Relaxed structures from a DFT study of Mo on Ir's site at the coherent twin boundary on (111) in Ir (Fm-3m)

They can include metastable forms and reference structures, such as a clean host or a free molecule. Learned potentials proposed many of the starting structures, and made any amorphous part.

A guest at one site (Ir191Mo), relaxed in r2SCAN:
192
Lattice="8.1569 -4.7094 0 0 9.4187 0 0 0 35.5277" pbc="T T T"
Ir 5.44 -0.001 -0.001
Ir 2.719 4.712 -0.001
Ir 8.155 4.708 -0.001
Ir 5.438 -3.14 2.216
Ir 1.361 -0.783 2.216
Ir 4.077 -0.783 2.216
Ir 6.795 -0.784 2.215
Ir 0.002 1.57 2.216
Ir 2.719 1.57 2.222
Ir 5.436 1.57 2.216
Ir 1.36 3.923 2.216
Ir 4.077 3.923 2.216
Ir 6.799 3.926 2.215
Ir 0 6.279 2.216
Ir 2.719 6.277 2.215
Ir 6.8 -3.922 4.442
Ir 5.435 -1.569 4.442
Ir 8.144 -1.562 4.418
Ir 1.362 0.786 4.447
Ir 4.076 0.786 4.447
Ir 6.795 0.787 4.442
Ir 2.719 3.137 4.447
Ir 5.451 3.147 4.418
Ir 1.359 5.491 4.442
Ir 4.079 5.491 4.442
Ir 0.003 7.85 4.442
Ir 2.719 7.834 4.418
Ir 4.076 -2.353 6.649
Ir 6.8 -2.353 6.649
Ir 6.794 2.356 6.649
Ir 0 4.706 6.649
Ir 5.438 4.706 6.649
Ir 1.362 7.066 6.649
Ir 2.719 0.014 6.677
Ir 5.439 -0.001 6.65
Ir 1.371 2.348 6.677
Ir 4.067 2.348 6.677
Ir 2.719 4.711 6.65
Ir 8.155 4.708 6.65
Ir 5.438 -3.14 8.878
Ir 1.361 -0.782 8.878
Ir 4.077 -0.782 8.878
Ir 6.798 -0.785 8.878
Ir 0.004 1.57 8.878
Mo 2.719 1.57 8.878
Ir 5.434 1.57 8.878
Ir 1.361 3.921 8.878
Ir 4.076 3.921 8.878
Ir 6.797 3.924 8.878
Ir 0 6.279 8.878
Ir 2.719 6.279 8.878
Ir 4.076 -2.353 11.108
Ir 6.8 -2.353 11.108
Ir 2.719 0.014 11.08
Ir 5.439 -0.001 11.107
Ir 1.371 2.348 11.08
Ir 4.067 2.348 11.08
Ir 6.794 2.356 11.108
Ir 0 4.706 11.108
Ir 2.719 4.711 11.107
Ir 5.438 4.706 11.108
Ir 8.155 4.708 11.107
Ir 1.362 7.066 11.108
Ir 6.8 -3.922 13.314
Ir 5.435 -1.569 13.314
Ir 8.144 -1.562 13.339
Ir 1.362 0.786 13.309
Ir 4.076 0.786 13.309
Ir 6.795 0.787 13.314
Ir 2.719 3.137 13.309
Ir 5.451 3.147 13.339
Ir 1.359 5.491 13.314
Ir 4.079 5.491 13.314
Ir 0.003 7.85 13.314
Ir 2.719 7.834 13.339
Ir 5.438 -3.14 15.541
Ir 1.361 -0.783 15.541
Ir 4.077 -0.783 15.541
Ir 6.795 -0.784 15.542
Ir 0.002 1.57 15.541
Ir 2.719 1.57 15.535
Ir 5.436 1.57 15.541
Ir 1.36 3.923 15.541
Ir 4.077 3.923 15.541
Ir 6.799 3.926 15.542
Ir 0 6.279 15.541
Ir 2.719 6.277 15.542
Ir 4.078 -2.355 17.762
Ir 6.797 -2.355 17.762
Ir 2.719 0.001 17.761
Ir 5.44 -0.001 17.757
Ir 1.36 2.354 17.761
Ir 4.078 2.354 17.761
Ir 6.798 2.355 17.762
Ir 0 4.709 17.762
Ir 2.719 4.712 17.757
Ir 5.438 4.709 17.762
Ir 8.155 4.708 17.757
Ir 1.36 7.064 17.762
Ir 6.797 -3.925 19.981
Ir 2.719 -1.569 19.981
Ir 5.438 -1.57 19.981
Ir 1.36 0.785 19.981
Ir 4.078 0.785 19.981
Ir 6.797 0.785 19.981
Ir 0 3.139 19.981
Ir 2.719 3.139 19.981
Ir 5.437 3.139 19.981
Ir 1.36 5.494 19.981
Ir 4.078 5.494 19.981
Ir 0 7.849 19.981
Ir 5.438 -3.14 22.204
Ir 1.36 -0.785 22.204
Ir 4.078 -0.785 22.204
Ir 6.797 -0.785 22.204
Ir 0 1.57 22.204
Ir 2.719 1.57 22.208
Ir 5.438 1.57 22.204
Ir 1.359 3.924 22.204
Ir 4.079 3.924 22.204
Ir 6.798 3.925 22.204
Ir 0 6.279 22.204
Ir 2.719 6.279 22.204
Ir 4.079 -2.355 24.413
Ir 6.797 -2.355 24.413
Ir 0 0 24.413
Ir 2.719 0 24.413
Ir 5.438 0 24.413
Ir 1.359 2.355 24.413
Ir 4.079 2.355 24.413
Ir 6.797 2.355 24.413
Ir 0 4.709 24.413
Ir 2.719 4.71 24.413
Ir 5.438 4.709 24.413
Ir 1.359 7.064 24.413
Ir 6.797 -3.925 26.642
Ir 2.719 -1.57 26.642
Ir 5.439 -1.57 26.642
Ir 1.36 0.785 26.642
Ir 4.078 0.785 26.642
Ir 6.798 0.784 26.642
Ir 0 3.139 26.642
Ir 2.719 3.139 26.642
Ir 5.438 3.139 26.642
Ir 1.36 5.495 26.642
Ir 4.078 5.495 26.642
Ir -0.001 7.849 26.642
Ir 4.079 -2.355 28.872
Ir 6.797 -2.355 28.872
Ir 0 0 28.872
Ir 2.719 0 28.871
Ir 5.438 0 28.872
Ir 1.359 2.355 28.871
Ir 4.079 2.355 28.871
Ir 6.797 2.355 28.872
Ir 0 4.709 28.872
Ir 2.719 4.71 28.872
Ir 5.438 4.709 28.872
Ir 1.359 7.064 28.872
Ir 5.438 -3.14 31.081
Ir 1.36 -0.785 31.081
Ir 4.078 -0.785 31.081
Ir 6.797 -0.785 31.081
Ir 0 1.57 31.081
Ir 2.719 1.57 31.077
Ir 5.438 1.57 31.081
Ir 1.359 3.924 31.081
Ir 4.079 3.924 31.081
Ir 6.798 3.925 31.081
Ir 0 6.279 31.081
Ir 2.719 6.279 31.081
Ir 6.797 -3.925 33.304
Ir 2.719 -1.569 33.303
Ir 5.438 -1.57 33.304
Ir 1.36 0.785 33.304
Ir 4.078 0.785 33.304
Ir 6.797 0.785 33.304
Ir 0 3.139 33.303
Ir 2.719 3.139 33.304
Ir 5.437 3.139 33.303
Ir 1.36 5.494 33.304
Ir 4.078 5.494 33.304
Ir 0 7.849 33.304
Ir 4.078 -2.355 35.522
Ir 6.797 -2.355 35.522
Ir 2.719 0.001 35.524
Ir 1.36 2.354 35.524
Ir 4.078 2.354 35.524
Ir 6.798 2.355 35.522
Ir 0 4.709 35.522
Ir 5.438 4.709 35.522
Ir 1.36 7.064 35.522

A guest at one site (Ir191Mo), relaxed in r2SCAN:
192
Lattice="8.1569 -4.7094 0 0 9.4187 0 0 0 35.5277" pbc="T T T"
Ir 0 0 0
Ir 5.438 0 -0.003
Ir 2.719 4.709 -0.003
Ir 5.428 -3.134 2.198
Ir 1.357 -0.784 2.22
Ir 4.076 -0.783 2.218
Ir 6.797 -0.788 2.218
Ir 0 1.567 2.22
Ir 2.729 1.576 2.198
Ir 5.441 1.571 2.218
Ir 1.36 3.921 2.218
Ir 4.081 3.926 2.218
Ir 6.8 3.926 2.22
Ir 0 6.267 2.198
Ir 2.716 6.281 2.218
Ir 2.721 -1.571 4.441
Ir 5.437 -1.571 4.442
Ir 4.078 0.787 4.442
Ir 6.799 0.784 4.442
Ir 0 3.142 4.441
Ir 2.72 3.138 4.442
Ir 5.436 3.139 4.441
Ir 1.358 5.494 4.442
Ir 4.079 5.496 4.442
Ir 6.806 -3.929 4.451
Ir 1.351 0.78 4.451
Ir 0 7.858 4.451
Ir 4.079 -2.355 6.648
Ir 4.078 2.354 6.648
Ir 0 4.71 6.648
Ir 6.808 -2.374 6.65
Mo 0 0 6.679
Ir 2.697 0 6.65
Ir 5.438 0 6.65
Ir 1.349 2.335 6.65
Ir 6.809 2.374 6.65
Ir 2.719 4.709 6.65
Ir 5.46 4.71 6.65
Ir 1.348 7.083 6.65
Ir 5.435 -3.138 8.881
Ir 1.37 -0.791 8.87
Ir 4.08 -0.785 8.876
Ir 6.797 -0.783 8.876
Ir 0 1.582 8.87
Ir 2.722 1.571 8.881
Ir 5.437 1.569 8.876
Ir 1.36 3.926 8.876
Ir 4.077 3.924 8.876
Ir 6.787 3.918 8.87
Ir 0 6.276 8.881
Ir 2.72 6.278 8.876
Ir 4.076 -2.353 11.111
Ir 6.793 -2.357 11.11
Ir 0 0 11.102
Ir 2.719 0.005 11.11
Ir 5.438 0 11.109
Ir 1.364 2.353 11.11
Ir 4.081 2.356 11.111
Ir 6.801 2.352 11.11
Ir 0 4.707 11.111
Ir 2.719 4.709 11.109
Ir 5.438 4.714 11.11
Ir 1.356 7.061 11.11
Ir 6.798 -3.925 13.315
Ir 2.718 -1.569 13.317
Ir 5.436 -1.569 13.319
Ir 1.359 0.785 13.315
Ir 4.08 0.786 13.319
Ir 6.798 0.783 13.319
Ir 0 3.138 13.317
Ir 2.72 3.14 13.319
Ir 5.439 3.14 13.317
Ir 1.359 5.493 13.319
Ir 4.077 5.495 13.319
Ir 0 7.849 13.315
Ir 5.438 -3.14 15.541
Ir 1.359 -0.785 15.54
Ir 4.079 -0.785 15.541
Ir 6.797 -0.784 15.541
Ir 0 1.569 15.54
Ir 2.719 1.57 15.541
Ir 5.438 1.57 15.541
Ir 1.359 3.925 15.541
Ir 4.078 3.924 15.541
Ir 6.798 3.925 15.54
Ir 0 6.279 15.541
Ir 2.719 6.279 15.541
Ir 4.079 -2.355 17.761
Ir 6.797 -2.355 17.761
Ir 0 0 17.761
Ir 2.719 0 17.761
Ir 5.438 0 17.761
Ir 1.359 2.354 17.761
Ir 4.078 2.355 17.761
Ir 6.798 2.355 17.761
Ir 0 4.71 17.761
Ir 2.719 4.709 17.761
Ir 5.438 4.709 17.761
Ir 1.359 7.064 17.761
Ir 6.798 -3.925 19.982
Ir 2.719 -1.57 19.98
Ir 5.438 -1.57 19.981
Ir 1.359 0.785 19.982
Ir 4.078 0.785 19.981
Ir 6.797 0.785 19.981
Ir 0 3.14 19.98
Ir 2.719 3.139 19.981
Ir 5.438 3.139 19.98
Ir 1.359 5.494 19.981
Ir 4.079 5.494 19.981
Ir 0 7.849 19.982
Ir 5.438 -3.139 22.204
Ir 1.359 -0.785 22.204
Ir 4.079 -0.785 22.204
Ir 6.797 -0.785 22.204
Ir 0 1.57 22.204
Ir 2.719 1.57 22.204
Ir 5.438 1.57 22.204
Ir 1.359 3.925 22.204
Ir 4.078 3.924 22.204
Ir 6.798 3.925 22.204
Ir 0 6.279 22.204
Ir 2.719 6.279 22.204
Ir 4.079 -2.355 24.413
Ir 6.797 -2.354 24.413
Ir 0 0 24.412
Ir 2.719 0 24.413
Ir 5.438 0 24.413
Ir 1.36 2.355 24.413
Ir 4.078 2.355 24.413
Ir 6.797 2.354 24.413
Ir 0 4.71 24.413
Ir 2.719 4.709 24.413
Ir 5.438 4.709 24.413
Ir 1.36 7.064 24.413
Ir 6.798 -3.925 26.641
Ir 2.719 -1.57 26.642
Ir 5.438 -1.57 26.642
Ir 1.359 0.785 26.641
Ir 4.078 0.785 26.642
Ir 6.798 0.785 26.642
Ir 0 3.14 26.642
Ir 2.719 3.139 26.642
Ir 5.438 3.139 26.642
Ir 1.359 5.495 26.642
Ir 4.079 5.494 26.642
Ir 0 7.85 26.641
Ir 4.078 -2.354 28.872
Ir 6.797 -2.354 28.871
Ir 0 0 28.869
Ir 2.719 0 28.871
Ir 5.438 0 28.871
Ir 1.359 2.355 28.871
Ir 4.079 2.355 28.872
Ir 6.797 2.354 28.871
Ir 0 4.709 28.872
Ir 2.719 4.709 28.871
Ir 5.438 4.709 28.871
Ir 1.36 7.064 28.871
Ir 5.438 -3.14 31.079
Ir 1.358 -0.784 31.079
Ir 4.078 -0.785 31.08
Ir 6.797 -0.785 31.08
Ir 0 1.568 31.079
Ir 2.718 1.57 31.079
Ir 5.438 1.57 31.08
Ir 1.359 3.924 31.08
Ir 4.079 3.924 31.08
Ir 6.799 3.925 31.079
Ir 0 6.28 31.079
Ir 2.719 6.279 31.08
Ir 6.798 -3.925 33.303
Ir 2.721 -1.571 33.305
Ir 5.437 -1.57 33.301
Ir 1.359 0.785 33.303
Ir 4.079 0.786 33.301
Ir 6.798 0.784 33.301
Ir 0 3.142 33.305
Ir 2.72 3.139 33.301
Ir 5.436 3.139 33.305
Ir 1.359 5.494 33.301
Ir 4.078 5.495 33.301
Ir 0 7.849 33.303
Ir 4.078 -2.354 35.523
Ir 6.798 -2.355 35.521
Ir 2.719 0 35.521
Ir 1.359 2.355 35.521
Ir 4.079 2.355 35.523
Ir 6.797 2.355 35.521
Ir 0 4.709 35.523
Ir 5.438 4.709 35.521
Ir 1.36 7.064 35.521

A guest at one site (Ir191Mo), relaxed in r2SCAN:
192
Lattice="8.1569 -4.7094 0 0 9.4187 0 0 0 35.5277" pbc="T T T"
Ir 4.076 -2.354 -0.003
Ir 0.002 0.001 -0.002
Ir 2.717 0.001 -0.002
Ir 5.435 0.002 -0.003
Ir 1.359 2.353 -0.002
Ir 6.8 2.356 -0.003
Ir 0 4.706 -0.003
Ir 2.719 4.706 -0.003
Ir 5.44 4.711 -0.003
Ir 5.439 -3.138 2.217
Ir 1.359 -0.776 2.227
Ir 4.08 -0.786 2.217
Ir 6.796 -0.787 2.217
Ir 0.007 1.566 2.227
Ir 2.712 1.566 2.227
Ir 5.437 1.572 2.217
Ir 1.359 3.927 2.217
Ir 4.08 3.923 2.217
Ir 6.795 3.923 2.217
Ir 0.002 6.279 2.217
Ir 2.717 6.279 2.217
Ir 6.816 -3.924 4.44
Ir 2.709 -1.554 4.44
Ir 5.438 -1.57 4.44
Mo 1.359 0.785 4.439
Ir 4.06 0.786 4.44
Ir 6.797 0.785 4.44
Ir 0.009 3.123 4.44
Ir 2.71 3.123 4.44
Ir 5.438 3.14 4.44
Ir 1.359 5.494 4.44
Ir 4.078 5.494 4.44
Ir 0.01 7.865 4.44
Ir 4.079 -2.353 6.648
Ir 6.796 -2.354 6.648
Ir 0.011 0.006 6.637
Ir 2.708 0.006 6.637
Ir 5.437 -0.002 6.648
Ir 1.359 2.342 6.637
Ir 4.08 2.356 6.648
Ir 6.796 2.357 6.648
Ir 0.002 4.709 6.648
Ir 2.717 4.709 6.648
Ir 5.439 4.708 6.648
Ir 1.359 7.062 6.648
Ir 1.359 -0.785 8.875
Ir 4.088 -0.791 8.901
Ir 6.8 -0.786 8.878
Ir 0 1.57 8.875
Ir 2.719 1.57 8.875
Ir 5.436 1.567 8.878
Ir 8.156 1.573 8.878
Ir 1.359 3.936 8.901
Ir 4.075 3.924 8.878
Ir 6.787 3.919 8.901
Ir 2.72 6.282 8.878
Ir 5.44 6.277 8.878
Ir 6.798 -2.355 11.11
Ir 0 0 11.106
Ir 2.719 0 11.106
Ir 5.44 0 11.112
Ir 8.156 0.002 11.112
Ir 1.359 2.355 11.106
Ir 4.078 2.354 11.11
Ir 6.796 2.353 11.112
Ir 2.72 4.711 11.112
Ir 5.436 4.709 11.112
Ir 1.359 7.065 11.11
Ir 4.079 7.062 11.112
Ir 6.798 -3.924 13.319
Ir 2.718 -1.569 13.319
Ir 5.438 -1.57 13.32
Ir 1.359 0.785 13.317
Ir 4.078 0.785 13.319
Ir 6.797 0.785 13.316
Ir 0 3.139 13.319
Ir 2.719 3.139 13.319
Ir 5.438 3.14 13.32
Ir 1.359 5.494 13.32
Ir 4.078 5.494 13.316
Ir 0.001 7.85 13.319
Ir 5.438 -3.14 15.542
Ir 1.359 -0.785 15.541
Ir 4.079 -0.785 15.542
Ir 6.798 -0.785 15.542
Ir 0 1.57 15.541
Ir 2.719 1.57 15.541
Ir 5.437 1.57 15.542
Ir 1.359 3.925 15.542
Ir 4.078 3.924 15.542
Ir 6.797 3.924 15.542
Ir 0 6.28 15.542
Ir 2.719 6.28 15.542
Ir 4.078 -2.355 17.761
Ir 6.798 -2.355 17.762
Ir 0 0 17.761
Ir 2.719 0 17.761
Ir 5.438 0 17.761
Ir 1.359 2.355 17.761
Ir 4.078 2.354 17.762
Ir 6.797 2.355 17.761
Ir 0 4.709 17.761
Ir 2.719 4.709 17.761
Ir 5.438 4.709 17.761
Ir 1.359 7.065 17.762
Ir 6.797 -3.924 19.981
Ir 2.719 -1.57 19.981
Ir 5.438 -1.57 19.981
Ir 1.359 0.785 19.982
Ir 4.078 0.785 19.981
Ir 6.797 0.785 19.981
Ir 0 3.14 19.981
Ir 2.719 3.14 19.981
Ir 5.438 3.14 19.981
Ir 1.359 5.494 19.981
Ir 4.078 5.494 19.981
Ir 0 7.849 19.981
Ir 5.438 -3.14 22.204
Ir 1.359 -0.785 22.204
Ir 4.078 -0.785 22.204
Ir 6.797 -0.785 22.204
Ir 0 1.57 22.204
Ir 2.719 1.57 22.204
Ir 5.438 1.57 22.204
Ir 1.359 3.924 22.204
Ir 4.078 3.924 22.204
Ir 6.797 3.925 22.204
Ir 0 6.279 22.204
Ir 2.719 6.279 22.204
Ir 4.079 -2.355 24.413
Ir 6.797 -2.354 24.412
Ir 0 0 24.412
Ir 2.719 0 24.412
Ir 5.438 0 24.413
Ir 1.359 2.355 24.412
Ir 4.079 2.355 24.412
Ir 6.797 2.355 24.413
Ir 0 4.71 24.413
Ir 2.719 4.71 24.413
Ir 5.438 4.709 24.413
Ir 1.359 7.064 24.412
Ir 6.798 -3.924 26.641
Ir 2.718 -1.57 26.641
Ir 5.438 -1.57 26.642
Ir 1.359 0.785 26.639
Ir 4.078 0.785 26.641
Ir 6.797 0.785 26.642
Ir 0 3.139 26.641
Ir 2.719 3.139 26.641
Ir 5.438 3.14 26.642
Ir 1.359 5.494 26.642
Ir 4.078 5.494 26.642
Ir 0.001 7.849 26.641
Ir 4.078 -2.355 28.871
Ir 6.798 -2.355 28.87
Ir 0 0 28.87
Ir 2.719 0 28.87
Ir 5.438 0 28.871
Ir 1.359 2.354 28.87
Ir 4.078 2.354 28.87
Ir 6.797 2.355 28.871
Ir 0 4.709 28.871
Ir 2.719 4.709 28.871
Ir 5.438 4.709 28.871
Ir 1.359 7.065 28.87
Ir 5.438 -3.139 31.078
Ir 1.359 -0.784 31.079
Ir 4.08 -0.786 31.082
Ir 6.797 -0.785 31.078
Ir 0 1.57 31.079
Ir 2.719 1.57 31.079
Ir 5.438 1.57 31.078
Ir 1.359 3.926 31.082
Ir 4.079 3.924 31.078
Ir 6.796 3.924 31.082
Ir 0 6.279 31.078
Ir 2.719 6.279 31.078
Ir 6.798 -3.924 33.3
Ir 2.719 -1.569 33.3
Ir 5.437 -1.569 33.301
Ir 1.359 0.785 33.307
Ir 4.078 0.785 33.3
Ir 6.797 0.785 33.303
Ir 0 3.139 33.3
Ir 2.719 3.139 33.3
Ir 5.439 3.14 33.301
Ir 1.359 5.493 33.301
Ir 4.078 5.494 33.303
Ir 0 7.849 33.3
Ir 6.787 -2.349 35.504
Ir 4.089 2.361 35.504
Ir 1.359 7.052 35.504

A guest at one site (Ir191Mo), relaxed in r2SCAN:
192
Lattice="8.1569 -4.7094 0 0 9.4187 0 0 0 35.5277" pbc="T T T"
Ir 6.798 -2.353 -0.003
Ir 2.719 0.009 0.008
Ir 8.156 -0.002 -0.003
Ir 1.367 2.35 0.008
Ir 4.07 2.35 0.008
Ir 6.796 2.357 -0.003
Ir 5.439 4.707 -0.003
Ir 1.362 7.064 -0.003
Ir 4.076 7.064 -0.003
Ir 5.438 -3.14 2.217
Ir 1.369 -0.769 2.217
Ir 4.069 -0.769 2.217
Ir 6.797 -0.785 2.217
Ir 0.019 1.57 2.217
Mo 2.719 1.57 2.214
Ir 5.419 1.57 2.217
Ir 1.369 3.908 2.217
Ir 4.069 3.908 2.217
Ir 6.798 3.925 2.217
Ir 0 6.279 2.217
Ir 2.719 6.279 2.217
Ir 6.799 -3.926 4.44
Ir 5.439 -1.568 4.44
Ir 8.154 -1.568 4.439
Ir 1.367 0.789 4.429
Ir 4.071 0.789 4.429
Ir 6.796 0.783 4.44
Ir 2.719 3.131 4.429
Ir 5.44 3.141 4.439
Ir 1.362 5.494 4.44
Ir 4.076 5.494 4.44
Ir 2.719 7.846 4.439
Ir -0.001 7.851 4.44
Ir 4.079 -2.351 6.648
Ir 6.8 -2.357 6.648
Ir 2.719 0.002 6.647
Ir 1.362 2.353 6.647
Ir 4.076 2.353 6.647
Ir 6.795 2.353 6.648
Ir 0.003 4.708 6.648
Ir 5.435 4.708 6.648
Ir 1.359 7.067 6.648
Ir 5.448 -0.006 6.669
Ir 2.719 4.721 6.669
Ir 8.146 4.703 6.669
Ir 5.438 -3.14 8.877
Ir 1.36 -0.785 8.883
Ir 4.078 -0.785 8.883
Ir 6.796 -0.784 8.881
Ir 0 1.57 8.883
Ir 2.719 1.57 8.876
Ir 5.438 1.57 8.883
Ir 1.359 3.924 8.883
Ir 4.079 3.924 8.883
Ir 6.799 3.925 8.881
Ir 0 6.279 8.877
Ir 2.719 6.277 8.881
Ir 6.798 -2.353 11.109
Ir 0 0 11.112
Ir 2.719 0 11.109
Ir 5.438 0 11.112
Ir 8.156 -0.001 11.109
Ir 1.36 2.355 11.109
Ir 4.078 2.355 11.109
Ir 6.797 2.356 11.109
Ir 2.719 4.709 11.112
Ir 5.439 4.709 11.109
Ir 1.361 7.063 11.109
Ir 4.077 7.063 11.109
Ir 6.798 -3.925 13.318
Ir 2.719 -1.57 13.318
Ir 5.438 -1.57 13.318
Ir 1.359 0.785 13.318
Ir 4.078 0.785 13.318
Ir 6.797 0.785 13.318
Ir 0 3.14 13.318
Ir 2.719 3.14 13.318
Ir 5.438 3.14 13.318
Ir 1.36 5.494 13.318
Ir 4.078 5.494 13.318
Ir 0 7.849 13.318
Ir 5.438 -3.14 15.541
Ir 1.36 -0.785 15.541
Ir 4.078 -0.785 15.541
Ir 6.798 -0.785 15.541
Ir 0 1.57 15.541
Ir 2.719 1.57 15.54
Ir 5.438 1.57 15.541
Ir 1.359 3.924 15.541
Ir 4.079 3.924 15.541
Ir 6.797 3.924 15.541
Ir 0 6.279 15.541
Ir 2.719 6.279 15.541
Ir 4.078 -2.355 17.761
Ir 6.798 -2.355 17.761
Ir 0 0 17.761
Ir 2.719 0 17.761
Ir 5.438 0 17.761
Ir 1.36 2.355 17.761
Ir 4.078 2.355 17.761
Ir 6.797 2.355 17.761
Ir 0 4.709 17.761
Ir 2.719 4.709 17.761
Ir 5.438 4.709 17.761
Ir 1.36 7.064 17.761
Ir 6.797 -3.924 19.981
Ir 2.719 -1.57 19.981
Ir 5.438 -1.57 19.981
Ir 1.359 0.785 19.981
Ir 4.079 0.785 19.981
Ir 6.797 0.785 19.981
Ir 0 3.14 19.981
Ir 2.719 3.14 19.981
Ir 5.438 3.14 19.981
Ir 1.359 5.494 19.981
Ir 4.078 5.494 19.981
Ir 0 7.849 19.981
Ir 5.438 -3.14 22.204
Ir 1.36 -0.785 22.204
Ir 4.078 -0.785 22.204
Ir 6.797 -0.785 22.204
Ir 0 1.57 22.204
Ir 2.719 1.57 22.204
Ir 5.438 1.57 22.204
Ir 1.359 3.924 22.204
Ir 4.079 3.924 22.204
Ir 6.798 3.925 22.204
Ir 0 6.279 22.204
Ir 2.719 6.279 22.204
Ir 4.078 -2.355 24.412
Ir 6.797 -2.355 24.412
Ir 0 0 24.413
Ir 2.719 0 24.411
Ir 5.438 0 24.413
Ir 1.359 2.355 24.411
Ir 4.079 2.355 24.411
Ir 6.797 2.355 24.412
Ir 0 4.709 24.412
Ir 2.719 4.71 24.413
Ir 5.438 4.709 24.412
Ir 1.359 7.064 24.412
Ir 6.798 -3.925 26.642
Ir 2.719 -1.569 26.64
Ir 5.438 -1.57 26.642
Ir 1.361 0.786 26.641
Ir 4.077 0.786 26.641
Ir 6.797 0.785 26.642
Ir 0.001 3.139 26.64
Ir 2.719 3.138 26.641
Ir 5.437 3.139 26.64
Ir 1.36 5.494 26.642
Ir 4.078 5.494 26.642
Ir 0 7.849 26.642
Ir 4.078 -2.355 28.869
Ir 6.797 -2.354 28.869
Ir 2.719 0.001 28.871
Ir 5.44 -0.001 28.873
Ir 1.36 2.354 28.871
Ir 4.078 2.354 28.871
Ir 6.798 2.355 28.869
Ir 0 4.709 28.869
Ir 2.719 4.712 28.873
Ir 5.438 4.709 28.869
Ir 8.155 4.708 28.873
Ir 1.36 7.064 28.869
Ir 5.438 -3.14 31.079
Ir 1.36 -0.784 31.077
Ir 4.078 -0.784 31.077
Ir 6.797 -0.784 31.078
Ir 0.001 1.57 31.077
Ir 2.719 1.57 31.083
Ir 5.437 1.57 31.077
Ir 1.36 3.924 31.077
Ir 4.078 3.924 31.077
Ir 6.798 3.925 31.078
Ir 0 6.279 31.079
Ir 2.719 6.278 31.078
Ir 6.8 -3.923 33.305
Ir 5.435 -1.568 33.305
Ir 8.146 -1.563 33.283
Ir 1.361 0.786 33.306
Ir 4.077 0.786 33.306
Ir 6.795 0.787 33.305
Ir 2.719 3.137 33.306
Ir 5.449 3.146 33.283
Ir 1.359 5.491 33.305
Ir 4.079 5.491 33.305
Ir 2.719 7.836 33.283
Ir 0.003 7.85 33.305
Ir 5.44 -0.001 35.524
Ir 2.719 4.712 35.524
Ir 8.155 4.708 35.524
